Relaxed structures from a DFT study of Cr on Zr's site in HfZrO4 (P21)

They can include metastable forms and reference structures, such as a clean host or a free molecule. Learned potentials proposed many of the starting structures, and made any amorphous part.

A periodic cell (CrHf32O128Zr31, charge -1, atomic moments summing to 2.7 μB), relaxed in r2SCAN:
192
Lattice="10.1016 -10.1551 -0.0009 -10.1016 -10.1551 0.0009 -10.097 0 -10.5312" pbc="T T T"
Hf -19.013 -10.158 -10.375
Hf -13.97 -10.16 -10.363
Hf -3.865 -10.158 -10.356
Hf -8.926 -10.146 -10.363
Hf -13.987 -5.072 -10.356
Hf -8.925 -5.069 -10.354
Hf -8.938 -15.267 -10.316
Hf -13.968 -15.229 -10.349
O -7.91 -17.085 -9.82
O -12.942 -11.958 -9.833
O -2.855 -11.961 -9.831
O -7.894 -11.934 -9.835
O -12.949 -6.87 -9.823
O -7.894 -6.871 -9.824
O -2.843 -6.871 -9.833
O -7.896 -1.807 -9.835
O -10.227 -19.015 -9.337
O -10.295 -13.955 -9.332
O -5.247 -13.968 -9.335
O -15.336 -8.89 -9.338
O -10.292 -8.872 -9.328
O -5.242 -8.889 -9.336
O -10.298 -3.794 -9.326
O -5.245 -3.808 -9.332
O -10.259 -16.506 -9.097
O -5.234 -16.508 -9.13
O -15.317 -11.433 -9.125
O -10.283 -11.41 -9.132
O -5.226 -11.425 -9.117
O -0.181 -11.403 -9.135
O -10.282 -6.335 -9.113
O -5.231 -6.347 -9.125
O -7.919 -19.642 -8.61
O -12.987 -14.536 -8.601
O -7.943 -14.493 -8.614
O -2.894 -14.529 -8.605
O -12.988 -9.442 -8.613
O -7.941 -9.441 -8.608
O -2.867 -9.433 -8.617
O -7.949 -4.37 -8.599
Cr -8.831 -17.953 -8.269
Zr -13.949 -12.707 -8.057
Zr -8.924 -12.67 -8.067
Zr -3.867 -12.696 -8.05
Zr -13.973 -7.608 -8.062
Zr -8.916 -7.599 -8.061
Zr -3.864 -7.608 -8.064
Zr -8.919 -2.517 -8.068
Zr -11.241 -15.262 -7.721
Zr -6.303 -15.288 -7.729
Zr -16.317 -10.16 -7.733
Zr -11.283 -10.133 -7.728
Zr -6.232 -10.149 -7.732
Zr -1.134 -10.086 -7.728
Zr -11.288 -5.057 -7.725
Zr -6.234 -5.067 -7.731
O -7.297 -17.108 -7.217
O -12.259 -11.961 -7.188
O -7.215 -11.975 -7.186
O -2.151 -11.972 -7.195
O -12.268 -6.897 -7.181
O -7.209 -6.908 -7.183
O -2.189 -6.914 -7.184
O -7.2 -1.849 -7.196
O -4.893 -13.982 -6.678
O -9.919 -13.918 -6.676
O -14.964 -8.891 -6.678
O -9.921 -8.866 -6.665
O -4.863 -8.887 -6.671
O 0.236 -8.797 -6.714
O -9.923 -3.787 -6.667
O -4.882 -3.807 -6.671
O -4.893 -16.518 -6.466
O -14.949 -11.429 -6.455
O -9.909 -11.396 -6.464
O -4.853 -11.427 -6.46
O 0.203 -11.388 -6.476
O -9.911 -6.329 -6.458
O -4.863 -6.341 -6.457
O 0.044 -6.223 -6.324
O -7.267 -14.495 -5.96
O -2.215 -14.477 -5.967
O 2.883 -9.461 -5.956
O -12.306 -9.4 -5.962
O -7.251 -9.407 -5.966
O -2.176 -9.424 -5.972
O -7.256 -4.338 -5.961
O -2.229 -4.29 -5.97
Hf -6.289 -17.783 -5.482
Hf -11.28 -12.685 -5.44
Hf -6.229 -12.702 -5.446
Hf -1.175 -12.672 -5.449
Hf -11.279 -7.605 -5.431
Hf -6.222 -7.61 -5.429
Hf -1.155 -7.597 -5.439
Hf -6.23 -2.534 -5.432
Hf -8.949 -15.228 -5.087
Hf -3.9 -15.234 -5.106
Hf -3.864 -10.151 -5.103
Hf -13.988 -10.143 -5.091
Hf -8.927 -10.147 -5.092
Hf 1.172 -10.118 -5.119
Hf -8.932 -5.066 -5.09
Hf -3.871 -5.069 -5.098
O -2.854 -17.022 -4.568
O -7.898 -11.948 -4.565
O -2.849 -11.949 -4.566
O 2.193 -11.95 -4.574
O -7.902 -6.87 -4.563
O -2.843 -6.858 -4.557
O 2.185 -6.875 -4.555
O -2.848 -1.782 -4.556
O -5.249 -13.953 -4.07
O -0.204 -13.949 -4.071
O -10.297 -8.873 -4.066
O -5.24 -8.88 -4.072
O -0.192 -8.872 -4.072
O 4.847 -8.869 -4.075
O -5.248 -3.8 -4.066
O -0.207 -3.796 -4.061
O -5.24 -16.49 -3.863
O -0.183 -16.492 -3.859
O -10.28 -11.411 -3.858
O -5.226 -11.42 -3.864
O -0.183 -11.409 -3.875
O 4.867 -11.415 -3.859
O -5.239 -6.341 -3.855
O -0.172 -6.344 -3.787
O -2.896 -19.593 -3.339
O -7.945 -14.514 -3.322
O -2.902 -14.528 -3.349
O 2.152 -14.522 -3.341
O -7.94 -9.439 -3.342
O -2.889 -9.443 -3.349
O 2.156 -9.447 -3.345
O -2.9 -4.364 -3.333
Zr -3.879 -17.752 -2.801
Zr -8.92 -12.682 -2.797
Zr -3.865 -12.687 -2.8
Zr 1.179 -12.677 -2.803
Zr -8.921 -7.6 -2.794
Zr -3.866 -7.599 -2.802
Zr 1.186 -7.606 -2.78
Zr -3.871 -2.524 -2.796
Zr -6.236 -15.222 -2.469
Zr -1.191 -15.222 -2.465
Zr -11.289 -10.137 -2.463
Zr -6.227 -10.146 -2.473
Zr -1.181 -10.141 -2.475
Zr 3.866 -10.141 -2.472
Zr -6.243 -5.065 -2.457
Zr -1.189 -5.064 -2.456
O -2.159 -17.065 -1.917
O -7.207 -11.984 -1.921
O -2.154 -11.984 -1.929
O 2.893 -11.992 -1.925
O -7.213 -6.91 -1.914
O -2.167 -6.904 -1.907
O 2.895 -6.901 -1.913
O -2.161 -1.824 -1.917
O -4.872 -13.958 -1.404
O 0.177 -13.96 -1.406
O -9.916 -8.879 -1.407
O -4.865 -8.883 -1.409
O 0.175 -8.88 -1.4
O 5.234 -8.881 -1.404
O -4.877 -3.803 -1.405
O 0.178 -3.8 -1.395
O -4.854 -16.494 -1.193
O 0.19 -16.495 -1.192
O -9.906 -11.419 -1.201
O -4.852 -11.421 -1.201
O 0.196 -11.415 -1.203
O 5.24 -11.42 -1.192
O -4.859 -6.342 -1.196
O 0.189 -6.34 -1.168
O -2.207 -14.486 -0.704
O 2.842 -14.513 -0.686
O -7.241 -9.422 -0.705
O -2.202 -9.415 -0.701
O 2.843 -9.403 -0.704
O 7.917 -9.416 -0.684
O -2.209 -4.328 -0.689
O 2.851 -4.335 -0.689
Hf -6.218 -12.694 -0.17
Hf -1.167 -12.695 -0.172
Hf 3.872 -12.703 -0.161
Hf -6.224 -7.621 -0.163
Hf -1.181 -7.611 -0.162
Hf 3.881 -7.611 -0.168
Hf -1.179 -2.527 -0.164
Hf -1.154 -17.755 -0.143

A periodic cell (CrHf32O128Zr31, charge +1, atomic moments summing to 0.9 μB), relaxed in r2SCAN:
192
Lattice="10.1016 -10.1551 -0.0009 -10.1016 -10.1551 0.0009 -10.097 0 -10.5312" pbc="T T T"
Hf -19.028 -10.167 -10.413
Hf -13.964 -10.174 -10.36
Hf -8.933 -10.158 -10.364
Hf -3.882 -10.154 -10.36
Hf -13.979 -5.066 -10.369
Hf -8.937 -5.073 -10.352
Hf -13.974 -15.22 -10.346
Hf -8.938 -15.245 -10.349
O -7.965 -17.193 -9.845
O -12.941 -11.956 -9.83
O -7.903 -11.952 -9.835
O -2.852 -11.951 -9.836
O -12.997 -6.873 -9.827
O -7.899 -6.865 -9.821
O -2.792 -6.831 -9.816
O -7.876 -1.752 -9.812
O -10.228 -19.018 -9.37
O -10.312 -14.022 -9.338
O -5.252 -13.954 -9.316
O -15.351 -8.9 -9.337
O -10.3 -8.888 -9.339
O -5.247 -8.883 -9.336
O -10.308 -3.791 -9.324
O -5.252 -3.806 -9.333
O -5.334 -16.52 -9.118
O -15.315 -11.434 -9.116
O -10.289 -11.444 -9.132
O -5.222 -11.419 -9.125
O -0.177 -11.396 -9.146
O -10.308 -6.343 -9.101
O -5.225 -6.346 -9.124
O -10.096 -16.598 -8.959
O -7.957 -19.528 -8.631
O -12.995 -14.526 -8.602
O -7.932 -14.536 -8.626
O -2.913 -14.528 -8.607
O -12.997 -9.421 -8.613
O -7.95 -9.449 -8.611
O -2.86 -9.418 -8.64
O -7.957 -4.351 -8.603
Cr -8.782 -17.873 -8.335
Zr -13.949 -12.713 -8.051
Zr -8.921 -12.685 -8.063
Zr -3.827 -12.655 -8.056
Zr -13.99 -7.614 -8.07
Zr -8.926 -7.602 -8.064
Zr -3.87 -7.603 -8.061
Zr -8.931 -2.514 -8.067
Zr -6.206 -15.12 -7.764
Zr -11.265 -15.268 -7.683
Zr -16.319 -10.173 -7.732
Zr -11.285 -10.137 -7.739
Zr -6.236 -10.148 -7.74
Zr -1.125 -10.063 -7.745
Zr -6.248 -5.065 -7.731
Zr -11.302 -5.05 -7.716
O -7.675 -17.227 -7.298
O -7.201 -12.006 -7.198
O -2.136 -11.957 -7.196
O -12.269 -11.946 -7.182
O -12.334 -6.865 -7.162
O -7.224 -6.902 -7.18
O -2.2 -6.905 -7.178
O -7.223 -1.811 -7.188
O 0.238 -8.732 -6.79
O -4.854 -13.953 -6.674
O -9.921 -13.915 -6.677
O -14.986 -8.88 -6.674
O -9.936 -8.861 -6.674
O -4.861 -8.884 -6.676
O -9.934 -3.773 -6.662
O -4.899 -3.8 -6.669
O -5.078 -16.51 -6.478
O -14.97 -11.413 -6.463
O -9.902 -11.395 -6.479
O -4.856 -11.419 -6.464
O 0.202 -11.359 -6.483
O -9.938 -6.325 -6.452
O -4.874 -6.338 -6.454
O -0.009 -6.183 -6.265
O -7.258 -14.511 -6
O -2.226 -14.466 -5.961
O -12.311 -9.4 -5.974
O -7.254 -9.412 -5.977
O -2.167 -9.422 -5.984
O 2.876 -9.433 -5.974
O -7.275 -4.324 -5.963
O -2.242 -4.276 -5.983
Hf -6.24 -17.841 -5.35
Hf -11.275 -12.68 -5.447
Hf -6.226 -12.69 -5.433
Hf -1.172 -12.662 -5.445
Hf -11.294 -7.606 -5.435
Hf -6.229 -7.613 -5.433
Hf -1.162 -7.599 -5.433
Hf -6.241 -2.533 -5.43
Hf -8.945 -15.211 -5.08
Hf -3.896 -15.249 -5.101
Hf -13.964 -10.166 -5.094
Hf -3.859 -10.151 -5.111
Hf -8.931 -10.145 -5.106
Hf 1.179 -10.123 -5.119
Hf -8.941 -5.066 -5.087
Hf -3.883 -5.066 -5.097
O -2.89 -17.038 -4.584
O -7.898 -11.949 -4.57
O -2.846 -11.944 -4.563
O 2.192 -11.933 -4.565
O -7.907 -6.869 -4.559
O 2.199 -6.87 -4.611
O -2.837 -6.843 -4.553
O -2.847 -1.78 -4.558
O -5.251 -13.971 -4.08
O -0.212 -13.948 -4.062
O -10.304 -8.875 -4.082
O -5.237 -8.885 -4.078
O -0.175 -8.874 -4.093
O 4.857 -8.885 -4.06
O -5.256 -3.8 -4.065
O -0.214 -3.797 -4.065
O -10.277 -11.415 -3.874
O -5.227 -11.43 -3.87
O -0.184 -11.407 -3.878
O 4.866 -11.419 -3.86
O -5.247 -6.345 -3.853
O -5.24 -16.511 -3.84
O -0.192 -16.497 -3.844
O -0.148 -6.344 -3.76
O -2.915 -14.546 -3.355
O -7.94 -9.435 -3.355
O -2.882 -9.43 -3.362
O 2.183 -9.424 -3.367
O -2.899 -19.595 -3.345
O -7.938 -14.508 -3.332
O 2.148 -14.519 -3.338
O -2.905 -4.365 -3.336
Zr -3.87 -17.759 -2.778
Zr -8.924 -12.69 -2.8
Zr -3.866 -12.693 -2.805
Zr 1.17 -12.678 -2.807
Zr -8.925 -7.612 -2.805
Zr -3.861 -7.595 -2.814
Zr 1.181 -7.61 -2.77
Zr -3.874 -2.533 -2.796
Zr -6.24 -15.217 -2.456
Zr -1.196 -15.218 -2.462
Zr -11.294 -10.155 -2.494
Zr -6.232 -10.16 -2.489
Zr 3.858 -10.161 -2.456
Zr -1.187 -10.149 -2.478
Zr -6.248 -5.066 -2.464
Zr -1.189 -5.072 -2.461
O -2.159 -17.07 -1.933
O -7.216 -11.984 -1.92
O -2.157 -11.992 -1.928
O 2.886 -11.997 -1.919
O -7.238 -6.898 -1.888
O -2.174 -6.904 -1.901
O 2.89 -6.895 -1.921
O -2.164 -1.829 -1.924
O -4.878 -13.956 -1.405
O 0.188 -13.971 -1.397
O -9.925 -8.898 -1.436
O -4.874 -8.88 -1.412
O 0.164 -8.882 -1.414
O 5.224 -8.887 -1.403
O -4.889 -3.806 -1.395
O 0.17 -3.807 -1.398
O -4.853 -16.499 -1.182
O -9.909 -11.427 -1.214
O -4.855 -11.421 -1.203
O 0.192 -11.423 -1.209
O 5.236 -11.425 -1.193
O -4.856 -6.345 -1.201
O 0.16 -16.507 -1.146
O 0.177 -6.35 -1.15
O -2.218 -14.476 -0.719
O 2.844 -14.524 -0.673
O -7.242 -9.431 -0.72
O -2.211 -9.418 -0.707
O 2.83 -9.406 -0.708
O 7.902 -9.411 -0.71
O -2.222 -4.327 -0.69
O 2.837 -4.325 -0.69
Hf -1.192 -17.803 -0.177
Hf -6.222 -12.69 -0.167
Hf -1.172 -12.702 -0.172
Hf 3.864 -12.692 -0.168
Hf -6.188 -7.654 -0.212
Hf -1.197 -7.615 -0.159
Hf 3.871 -7.611 -0.165
Hf -1.18 -2.53 -0.172

A periodic cell (CrHf16O64Zr15, charge -2, atomic moments summing to 3.5 μB), relaxed in r2SCAN:
96
Lattice="-0.0046 0 10.5321 10.0993 0 5.2652 -0.0023 10.1551 5.266" pbc="T T T"
O 2.159 0.428 1.903
Cr 1.255 2.998 2.445
Zr 3.844 0.013 2.788
O 2.979 3.251 3.345
O 0.202 6.389 3.837
O 0.174 1.283 3.925
O 5.257 1.292 3.863
O 0.163 3.873 4.087
O 7.886 0.745 4.527
O 2.892 0.717 4.58
O 2.871 5.805 4.554
Hf 3.874 2.551 5.055
Hf 6.227 0.021 5.427
Hf 1.153 0.068 5.386
Hf 1.179 5.093 5.419
O 7.235 3.268 5.943
O 2.158 8.243 5.885
O 2.199 3.278 5.952
O 9.833 1.219 6.41
O 4.863 6.357 6.443
O 4.851 1.281 6.465
O 4.874 3.822 6.661
O 2.142 0.72 7.176
O 7.205 0.713 7.178
O 2.154 5.766 7.19
O 7.218 5.796 7.176
Zr 6.241 2.545 7.719
Zr 1.186 2.571 7.728
Zr 1.204 7.649 7.699
Zr 6.235 7.64 7.715
Zr 3.858 0.033 8.049
Zr 9.001 0.094 8.04
Zr 8.942 5.094 8.044
Zr 3.873 5.094 8.055
O 2.907 3.253 8.595
O 7.932 3.272 8.593
O 2.939 8.262 8.577
O 7.954 8.33 8.577
O 0.181 1.307 9.12
O 5.223 1.284 9.119
O 0.188 6.372 9.107
O 5.247 6.352 9.103
O 0.223 3.837 9.306
O 5.243 3.821 9.333
O 0.22 8.904 9.293
O 5.261 8.892 9.321
O 2.838 0.769 9.816
O 7.874 0.769 9.802
O 2.862 5.818 9.822
O 7.909 5.841 9.816
Hf 8.963 2.55 10.324
Hf 8.941 7.64 10.34
Hf 3.858 2.558 10.373
Hf 3.88 7.622 10.354
Hf 1.163 0.031 10.734
Hf 6.218 0.02 10.679
Hf 1.175 5.095 10.7
Hf 6.245 5.082 10.687
O 7.271 3.291 11.224
O 2.23 3.35 11.231
O 2.2 8.38 11.194
O 7.25 8.359 11.204
O 4.848 1.288 11.72
O 4.881 6.358 11.7
O 9.907 6.354 11.708
O 9.884 1.307 11.756
O 4.905 3.823 11.929
O 9.932 3.829 11.932
O 4.869 8.898 11.925
O 9.906 8.871 11.911
O 7.197 0.705 12.434
O 7.224 5.799 12.445
O 2.183 5.857 12.434
Zr 6.25 2.555 12.997
Zr 6.253 7.646 12.982
Zr 1.182 7.675 12.962
Zr 8.92 0.041 13.324
Zr 3.861 5.065 13.317
Zr 8.934 5.096 13.314
O 2.901 8.344 13.846
O 7.962 3.258 13.863
O 7.955 8.346 13.854
O 5.237 6.36 14.367
O 5.286 3.83 14.587
O 0.189 8.925 14.567
O 5.249 8.905 14.575
O 7.908 5.833 15.086
Hf 8.961 2.553 15.645
Hf 3.878 7.617 15.597
Hf 8.932 7.649 15.591
Hf 6.236 5.082 15.958
O 7.246 8.363 16.47
O 9.918 6.394 16.982
O 9.839 3.85 17.121
O 4.855 8.889 17.171
O 9.907 8.93 17.154

A periodic cell (CrHf16O64Zr15, charge +2), relaxed in HSE06:
96
Lattice="-0.0046 0 10.5321 10.0993 0 5.2652 -0.0023 10.1551 5.266" pbc="T T T"
O 2.145 0.914 1.886
Cr 1.252 2.391 2.303
O 2.339 3.139 3.189
O 0.253 1.602 3.473
O 5.219 1.258 3.842
O 0.18 6.379 3.871
O 2.857 0.747 4.506
O 2.835 5.822 4.532
Hf 3.884 2.449 5.215
Hf 1.165 5.099 5.486
O 2.211 3.299 5.93
O 7.29 3.308 6.004
O 2.251 8.46 6.028
O 9.921 1.238 6.322
O 4.891 1.246 6.481
O 4.873 6.326 6.459
O 4.886 3.778 6.715
O 7.254 0.756 7.129
O 2.264 0.747 7.16
O 7.216 5.777 7.18
O 2.2 5.867 7.203
Zr 1.204 2.507 7.729
Zr 1.174 7.644 7.737
Zr 6.274 7.57 7.729
Zr 6.245 2.55 7.763
Zr 8.931 0.051 7.98
Zr 3.862 5.08 8.071
Zr 3.916 10.114 8.059
Zr 8.931 5.045 8.151
O 2.834 3.3 8.628
O 7.89 3.272 8.635
O 2.857 8.38 8.642
O 7.925 8.361 8.607
O 0.128 1.254 8.984
O 5.251 1.256 9.121
O 0.198 6.39 9.142
O 5.203 6.352 9.117
O 5.22 3.808 9.347
O 5.225 8.89 9.313
O 0.207 9.029 9.297
O 0.066 3.817 9.481
O 10.007 3.999 9.638
O 2.851 0.738 9.789
O 7.978 0.754 9.753
O 7.844 5.891 9.79
O 2.854 5.796 9.852
Hf 3.875 2.509 10.348
Hf 8.858 2.569 10.434
Hf 3.891 7.596 10.357
Hf 8.931 7.62 10.36
Hf 1.207 5.015 10.739
Hf 6.218 5.096 10.697
Hf 1.292 10.066 10.744
Hf 6.238 10.118 10.691
O 2.119 3.122 11.2
O 7.26 8.371 11.249
O 7.199 3.325 11.264
O 2.234 8.326 11.28
O 10.008 1.235 11.577
O 4.854 1.239 11.732
O 4.867 6.351 11.76
O 9.896 6.358 11.765
O 9.939 8.895 11.92
O 4.77 3.794 11.979
O 4.899 8.871 11.955
O 9.937 3.774 12.13
O 0.099 3.641 12.277
O 7.277 0.824 12.376
O 7.225 5.813 12.449
O 2.198 5.775 12.459
Zr 6.174 2.549 12.994
Zr 1.195 7.562 13.031
Zr 6.291 7.625 13.02
Zr 3.912 5.193 13.319
Zr 8.905 5.098 13.383
Zr 3.903 10.114 13.352
O 7.784 3.332 13.916
O 2.875 8.328 13.9
O 7.965 8.379 13.871
O 5.247 6.353 14.389
O 4.989 3.789 14.603
O 0.185 8.89 14.566
O 5.251 8.875 14.614
O 7.869 0.713 14.998
O 7.869 5.888 15.087
Hf 8.835 2.448 15.564
Hf 8.958 7.622 15.623
Hf 3.876 7.612 15.656
Hf 1.154 10.145 15.874
Hf 6.229 5.057 15.976
Hf 6.278 10.149 15.95
O 7.311 8.407 16.532
O 9.897 6.231 17.015
O 9.967 8.817 17.208
O 4.924 8.865 17.225
Zr 8.898 10.108 18.503

A periodic cell (CrHf16O64Zr15, charge +1, net moment 1 μB), relaxed in HSE06:
96
Lattice="-0.0046 0 10.5321 10.0993 0 5.2652 -0.0023 10.1551 5.266" pbc="T T T"
O 2.156 0.799 1.902
Cr 1.314 2.43 2.194
O 2.357 3.073 3.218
O 0.222 1.424 3.726
O 5.226 1.272 3.844
O 0.176 6.4 3.85
O 2.89 0.723 4.544
O 7.913 0.735 4.533
O 2.844 5.798 4.527
Hf 3.871 2.459 5.201
Hf 1.188 0.026 5.393
Hf 1.155 5.104 5.467
O 2.198 3.295 5.943
O 7.258 3.309 5.987
O 2.209 8.399 5.989
O 9.974 1.289 6.426
O 4.885 1.253 6.476
O 4.852 6.329 6.463
O 4.87 3.785 6.716
O 2.213 0.756 7.149
O 7.266 0.759 7.151
O 2.178 5.84 7.206
O 7.206 5.781 7.184
Zr 1.183 2.531 7.746
Zr 1.161 7.637 7.734
Zr 6.252 7.582 7.738
Zr 6.248 2.545 7.752
Zr 8.978 0.086 8.051
Zr 8.94 5.046 8.123
Zr 3.848 5.083 8.08
Zr 3.89 10.132 8.064
O 7.881 3.276 8.63
O 2.861 8.352 8.614
O 7.912 8.374 8.607
O 2.836 3.285 8.651
O 0.157 1.276 9.068
O 5.225 1.266 9.11
O 0.179 6.362 9.136
O 5.191 6.352 9.119
O 5.223 3.806 9.344
O 0.191 8.941 9.304
O 5.22 8.891 9.327
O 0.107 3.813 9.431
O 10.055 3.99 9.567
O 2.854 0.723 9.792
O 7.93 0.738 9.799
O 7.848 5.891 9.8
O 2.839 5.795 9.859
Hf 3.904 2.495 10.337
Hf 8.914 2.553 10.377
Hf 3.854 7.619 10.363
Hf 8.927 7.634 10.35
Hf 1.152 5.058 10.731
Hf 6.226 5.092 10.693
Hf 6.246 10.132 10.697
O 2.106 3.102 11.229
O 2.191 8.379 11.239
O 7.244 8.362 11.241
O 7.208 3.31 11.256
O 4.861 1.244 11.727
O 9.936 1.266 11.693
O 4.856 6.356 11.752
O 9.886 6.369 11.754
O 9.923 8.916 11.923
O 4.755 3.791 11.969
O 4.886 8.884 11.955
O -0.001 3.707 12.149
O 9.94 3.805 12.082
O 7.235 0.769 12.429
O 2.183 5.791 12.444
O 7.207 5.803 12.457
Zr 6.195 2.545 12.987
Zr 1.171 7.616 12.988
Zr 6.278 7.643 13.012
Zr 3.903 5.198 13.304
Zr 3.861 10.124 13.327
Zr 8.89 5.087 13.367
O 7.823 3.3 13.921
O 2.869 8.316 13.874
O 7.942 8.371 13.88
O 5.238 6.363 14.384
O 4.998 3.799 14.593
O 0.185 8.906 14.559
O 5.227 8.882 14.606
O 7.868 5.856 15.093
Hf 8.883 2.498 15.633
Hf 3.866 7.611 15.646
Hf 8.925 7.628 15.619
Hf 1.163 10.147 15.917
Hf 6.208 5.064 15.981
Hf 6.251 10.136 15.961
O 7.257 8.369 16.519
O 9.888 6.294 17.005
O 4.887 8.867 17.226
O 9.921 8.875 17.188
Zr 8.908 10.152 18.552

A periodic cell (CrHf16O64Zr15, net moment 2 μB), relaxed in HSE06:
96
Lattice="-0.0046 0 10.5321 10.0993 0 5.2652 -0.0023 10.1551 5.266" pbc="T T T"
O 2.17 0.818 1.902
Cr 1.316 2.439 2.28
O 2.618 3.182 3.26
O 5.22 1.261 3.825
O 0.24 1.386 3.784
O 0.167 6.394 3.842
O 2.881 0.697 4.546
O 7.904 0.746 4.545
O 2.834 5.799 4.543
Hf 3.813 2.494 5.105
Hf 1.172 0.031 5.401
Hf 1.149 5.088 5.455
O 2.184 3.29 5.978
O 7.268 3.314 5.991
O 2.207 8.399 5.991
O 4.856 1.27 6.448
O 9.967 1.279 6.454
O 4.849 6.338 6.46
O 4.861 3.8 6.697
O 2.185 0.748 7.163
O 7.248 0.753 7.159
O 2.171 5.832 7.202
O 7.204 5.784 7.189
Zr 6.223 2.545 7.735
Zr 1.162 7.625 7.737
Zr 6.244 7.593 7.736
Zr 1.18 2.54 7.758
Zr 8.965 0.076 8.06
Zr 8.935 5.04 8.103
Zr 3.846 5.081 8.071
Zr 3.879 10.139 8.054
O 2.845 3.283 8.638
O 7.878 3.259 8.62
O 2.858 8.347 8.605
O 7.908 8.372 8.605
O 0.161 1.278 9.096
O 5.226 1.257 9.098
O 5.194 6.349 9.11
O 0.164 6.361 9.123
O 5.221 3.807 9.339
O 0.182 8.93 9.308
O 5.217 8.886 9.327
O 0.13 3.813 9.419
O 10.091 3.955 9.518
O 2.845 0.744 9.8
O 7.93 0.732 9.805
O 2.835 5.806 9.844
O 7.858 5.871 9.803
Hf 3.883 2.521 10.357
Hf 8.923 2.552 10.369
Hf 3.85 7.613 10.367
Hf 8.911 7.627 10.353
Hf 1.18 5.041 10.749
Hf 6.221 5.083 10.7
Hf 6.226 10.144 10.696
O 2.182 8.377 11.234
O 7.229 8.357 11.238
O 2.199 3.229 11.265
O 7.238 3.303 11.257
O 4.864 1.25 11.717
O 9.915 1.271 11.721
O 4.843 6.339 11.74
O 9.889 6.362 11.742
O 9.92 8.907 11.938
O 4.844 3.794 11.964
O 4.871 8.883 11.957
O 9.935 3.807 12.063
O 7.23 0.748 12.431
O 2.173 5.837 12.451
O 7.214 5.805 12.455
Zr 6.222 2.54 12.997
Zr 1.164 7.629 12.988
Zr 6.247 7.619 13.009
Zr 8.909 0.007 13.307
Zr 3.835 5.088 13.304
Zr 3.852 10.145 13.318
Zr 8.895 5.084 13.359
O 7.863 3.286 13.914
O 2.849 8.346 13.88
O 7.923 8.364 13.873
O 5.199 6.334 14.366
O 5.094 3.791 14.599
O 0.172 8.909 14.575
O 5.22 8.874 14.598
O 7.862 5.848 15.085
Hf 3.856 7.603 15.625
Hf 8.917 7.621 15.615
Hf 8.908 2.512 15.656
Hf 1.164 10.152 15.934
Hf 6.2 5.067 15.971
Hf 6.241 10.135 15.954
O 7.243 8.355 16.509
O 9.88 6.294 17.001
O 4.879 8.872 17.218
O 9.906 8.879 17.192
O 10.078 3.709 17.388

A periodic cell (CrHf16O64Zr15, charge -1, net moment 3 μB), relaxed in HSE06:
96
Lattice="-0.0046 0 10.5321 10.0993 0 5.2652 -0.0023 10.1551 5.266" pbc="T T T"
O 2.198 0.682 1.919
Cr 1.267 2.355 2.266
O 2.783 3.219 3.316
O 5.238 1.259 3.836
O 0.221 1.357 3.805
O 0.167 6.397 3.841
O 0.003 3.949 4.219
O 2.885 0.693 4.564
O 7.918 0.747 4.568
O 2.835 5.807 4.564
Hf 3.802 2.526 5.049
Hf 1.165 0.041 5.407
Hf 6.227 0.004 5.438
Hf 1.144 5.083 5.444
O 2.169 3.28 5.984
O 7.232 3.293 5.975
O 2.185 8.342 5.965
O 4.852 1.274 6.457
O 9.98 1.294 6.467
O 4.848 6.349 6.465
O 4.85 3.817 6.686
O 2.167 0.732 7.182
O 7.244 0.749 7.173
O 2.153 5.808 7.213
O 7.205 5.791 7.192
Zr 6.211 2.552 7.723
Zr 1.17 7.628 7.732
Zr 6.241 7.596 7.739
Zr 1.175 2.553 7.751
Zr 3.86 0.005 8.049
Zr 8.954 0.066 8.064
Zr 8.938 5.049 8.076
Zr 3.84 5.082 8.07
Zr 3.88 10.14 8.063
O 2.863 3.261 8.624
O 7.872 3.259 8.615
O 2.874 8.312 8.6
O 7.91 8.377 8.604
O 0.172 1.288 9.118
O 5.229 1.266 9.108
O 5.194 6.346 9.105
O 0.162 6.367 9.122
O 5.216 3.811 9.335
O 0.184 8.923 9.312
O 5.227 8.876 9.34
O 0.161 3.822 9.368
O 2.859 0.734 9.812
O 7.927 0.723 9.817
O 7.855 5.88 9.811
O 2.839 5.786 9.852
Hf 3.868 2.533 10.373
Hf 8.923 2.557 10.356
Hf 3.849 7.602 10.372
Hf 8.906 7.631 10.352
Hf 6.217 5.084 10.698
Hf 1.154 5.044 10.761
O 2.176 8.374 11.228
O 7.229 8.36 11.244
O 2.174 3.221 11.259
O 7.241 3.299 11.255
O 4.87 1.262 11.727
O 9.909 1.29 11.734
O 4.856 6.344 11.728
O 9.887 6.364 11.739
O 4.858 3.799 11.95
O 9.915 8.909 11.939
O 9.924 3.818 12.034
O 4.868 8.885 11.959
O 7.226 0.74 12.443
O 2.164 5.836 12.458
O 7.213 5.8 12.46
Zr 6.229 2.55 13.002
Zr 1.159 7.645 12.986
Zr 6.23 7.609 13.009
Zr 8.91 0.027 13.328
Zr 3.789 5.017 13.335
Zr 8.902 5.09 13.349
O 7.899 3.274 13.903
O 2.855 8.351 13.871
O 7.921 8.356 13.87
O 5.192 6.329 14.368
O 5.184 3.793 14.595
O 0.173 8.914 14.577
O 5.226 8.88 14.594
O 7.877 5.839 15.092
Hf 3.86 7.6 15.613
Hf 8.914 7.631 15.617
Hf 8.925 2.557 15.671
Hf 6.2 5.074 15.969
Hf 1.183 10.145 15.955
Hf 6.233 10.145 15.958
O 7.234 8.353 16.507
O 9.894 6.36 17.004
O 4.876 8.879 17.217
O 9.903 8.911 17.196
O 9.934 3.804 17.267
